Relaxed crystal structures

Mg(CH5N3)6(BH4)2 (R-3), relaxed in r2SCAN+rVV10:
{"group": "R-3", "cell": {"a": 11.529, "c": 13.854}, "sites": [["Mg", "3a", 0, 0, 0], ["B", "6c", 0, 0, 0.3267], ["C", "18f", 0.0449, 0.4522, 0.7573], ["N", "18f", 0.0185, 0.1587, 0.0988], ["N", "18f", 0.012, 0.5697, 0.3323], ["N", "18f", 0.0416, 0.6068, 0.1678], ["H", "6c", 0, 0, 0.4147], ["H", "18f", 0.0019, 0.6148, 0.1044], ["H", "18f", 0.001, 0.8706, 0.831], ["H", "18f", 0.027, 0.916, 0.2966], ["H", "18f", 0.021, 0.222, 0.4834], ["H", "18f", 0.0484, 0.5031, 0.6199], ["H", "18f", 0.0738, 0.85, 0.6674]]}

C2H6N4S2 (C2/c), relaxed in r2SCAN+rVV10:
{"group": "C2/c", "cell": {"a": 20.8, "b": 4.442, "c": 13.78, "beta": 108.79}, "sites": [["C", "8f", 0.1084, 0.1554, 0.0005], ["C", "8f", 0.1429, 0.205, 0.2423], ["H", "8f", 0.0439, 0.2993, 0.1615], ["H", "8f", 0.0571, 0.1239, 0.5696], ["H", "8f", 0.0793, 0.4943, 0.7731], ["H", "8f", 0.1708, 0.4453, 0.9603], ["H", "8f", 0.2032, 0.3073, 0.0847], ["H", "8f", 0.1937, 0.1192, 0.689], ["N", "8f", 0.0861, 0.3647, 0.2189], ["N", "8f", 0.1029, -0.0255, 0.077], ["N", "8f", 0.1489, -0.005, 0.1745], ["N", "8f", 0.1643, 0.3169, 0.0178], ["S", "8f", 0.0444, 0.1606, 0.887], ["S", "8f", 0.2083, 0.2515, 0.3526]]}

Hg(C5H3N6)2·2H2O (P21/c), relaxed in r2SCAN+rVV10:
{"group": "P2_1/c", "cell": {"a": 5.359, "b": 12.731, "c": 11.043, "beta": 107.9}, "sites": [["Hg", "2a", 0, 0, 0], ["C", "4e", 0.0447, 0.2396, 0.5633], ["C", "4e", 0.1156, 0.7018, 0.3751], ["C", "4e", 0.0799, 0.1313, 0.5789], ["C", "4e", 0.3051, 0.2416, 0.4352], ["C", "4e", 0.345, 0.1336, 0.4531], ["O", "4e", 0.2877, 0.557, 0.7194], ["N", "4e", 0.1612, 0.5987, 0.3902], ["N", "4e", 0.1584, 0.2051, 0.9913], ["N", "4e", 0.2355, 0.7392, 0.2949], ["N", "4e", 0.2329, 0.0788, 0.5252], ["N", "4e", 0.3084, 0.572, 0.3169], ["N", "4e", 0.3529, 0.6567, 0.2604], ["H", "4e", -0.017, 0.0866, 0.6353], ["H", "4e", 0.2892, 0.6311, 0.745], ["H", "4e", 0.3959, 0.2148, 0.8753], ["H", "4e", 0.4703, 0.0914, 0.4093], ["H", "4e", 0.465, 0.5351, 0.7261]]}

CdC6H9N9·3H2O (Cc), relaxed in r2SCAN+rVV10:
{"group": "Cc", "cell": {"a": 13.029, "b": 7.566, "c": 12.29, "beta": 98.97}, "sites": [["Cd", "4a", 0.008, 0.1494, -0.0029], ["C", "4a", 0.0014, 0.5074, 0.8098], ["C", "4a", 0.0639, 0.463, 0.4202], ["C", "4a", 0.3038, 0.3566, 0.3102], ["C", "4a", 0.3045, 0.4423, 0.81], ["C", "4a", 0.3341, 0.3545, 0.9185], ["C", "4a", 0.3979, 0.0858, 0.3112], ["O", "4a", 0.1158, 0.0206, 0.8716], ["O", "4a", 0.1224, 0.0159, 0.1431], ["O", "4a", 0.3747, 0.2052, 0.5846], ["N", "4a", 0.0807, 0.4189, 0.0025], ["N", "4a", 0.1121, 0.3129, 0.4525], ["N", "4a", 0.1402, 0.4983, 0.0866], ["N", "4a", 0.1591, 0.3411, 0.5563], ["N", "4a", 0.2929, 0.2038, 0.9474], ["N", "4a", 0.3459, 0.1622, 0.0465], ["N", "4a", 0.4156, 0.2829, 0.0779], ["N", "4a", 0.4094, 0.406, 0.9988], ["N", "4a", 0.4085, 0.2784, 0.3248], ["H", "4a", 0.0468, 0.4334, 0.7571], ["H", "4a", 0.114, 0.0117, 0.2211], ["H", "4a", 0.1203, 0.1041, 0.3984], ["H", "4a", 0.1352, 0.1064, 0.6241], ["H", "4a", 0.1843, 0.0787, 0.8966], ["H", "4a", 0.2273, 0.3959, 0.7743], ["H", "4a", 0.2649, 0.3072, 0.3764], ["H", "4a", 0.2589, 0.312, 0.2321], ["H", "4a", 0.305, 0.2546, 0.5808], ["H", "4a", 0.3645, 0.0763, 0.5772], ["H", "4a", 0.346, 0.0562, 0.2345], ["H", "4a", 0.3565, 0.3956, 0.7538], ["H", "4a", 0.3606, 0.0362, 0.3784], ["H", "4a", 0.4443, 0.323, 0.2618], ["H", "4a", 0.4867, 0.1359, 0.77]]}

TlBC4N4 (I41/a), relaxed in r2SCAN+rVV10:
{"group": "I4_1/a", "origin": 2, "cell": {"a": 6.923, "c": 14.107}, "sites": [["Tl", "4a", 0, 0.25, 0.125], ["B", "4b", 0, 0.25, 0.625], ["C", "16f", 0.1148, 0.3999, 0.6884], ["N", "16f", 0.2014, 0.0104, 0.2674]]}

C6H8N4S (C2/c), relaxed in r2SCAN+rVV10:
{"group": "C2/c", "cell": {"a": 15.159, "b": 10.052, "c": 11.026, "beta": 122.38}, "sites": [["C", "8f", 0.0952, 0.1331, 0.0145], ["C", "8f", 0.1118, 0.0158, 0.9644], ["C", "8f", 0.1235, 0.2599, 0.866], ["C", "8f", 0.1268, 0.4922, 0.3618], ["C", "8f", 0.1379, 0.0237, 0.8611], ["C", "8f", 0.1444, 0.1467, 0.8111], ["H", "8f", 0.0469, 0.3154, 0.4708], ["H", "8f", 0.0768, 0.1325, 0.0971], ["H", "8f", 0.107, 0.0788, 0.507], ["H", "8f", 0.1095, 0.4334, 0.0204], ["H", "8f", 0.1353, 0.3819, 0.7254], ["H", "8f", 0.1543, 0.0663, 0.3226], ["H", "8f", 0.1719, 0.3017, 0.5325], ["H", "8f", 0.1688, 0.1569, 0.7354], ["N", "8f", 0.0999, 0.2533, 0.9663], ["N", "8f", 0.1144, 0.4819, 0.4725], ["N", "8f", 0.1179, 0.3598, 0.5363], ["N", "8f", 0.1289, 0.3834, 0.8139], ["S", "8f", 0.1441, 0.3592, 0.2826]]}

C6H8N4S (P21/c), relaxed in r2SCAN+rVV10:
{"group": "P2_1/c", "cell": {"a": 8.868, "b": 4.837, "c": 17.442, "beta": 93.41}, "sites": [["N", "4e", 0.3244, 0.6039, 0.1211], ["C", "4e", 0.1861, 0.501, 0.1038], ["C", "4e", 0.0574, 0.5936, 0.1377], ["C", "4e", 0.0752, 0.7994, 0.1928], ["C", "4e", 0.2168, 0.9048, 0.213], ["C", "4e", 0.3395, 0.8036, 0.1744], ["H", "4e", 0.9475, 0.5106, 0.1202], ["H", "4e", 0.9771, 0.8791, 0.2196], ["H", "4e", 0.2341, 0.0658, 0.2559], ["N", "4e", 0.4831, 0.8987, 0.1932], ["H", "4e", 0.4878, 0.0818, 0.2219], ["H", "4e", 0.5601, 0.8834, 0.1526], ["N", "4e", 0.1665, 0.292, 0.0487], ["H", "4e", 0.0596, 0.2144, 0.0418], ["C", "4e", 0.2686, 0.1768, 0.0032], ["N", "4e", 0.4116, 0.2568, 0.0149], ["S", "4e", 0.2142, 0.9402, 0.9356], ["H", "4e", 0.4366, 0.3981, 0.0572], ["H", "4e", 0.4902, 0.1911, -0.0202]]}
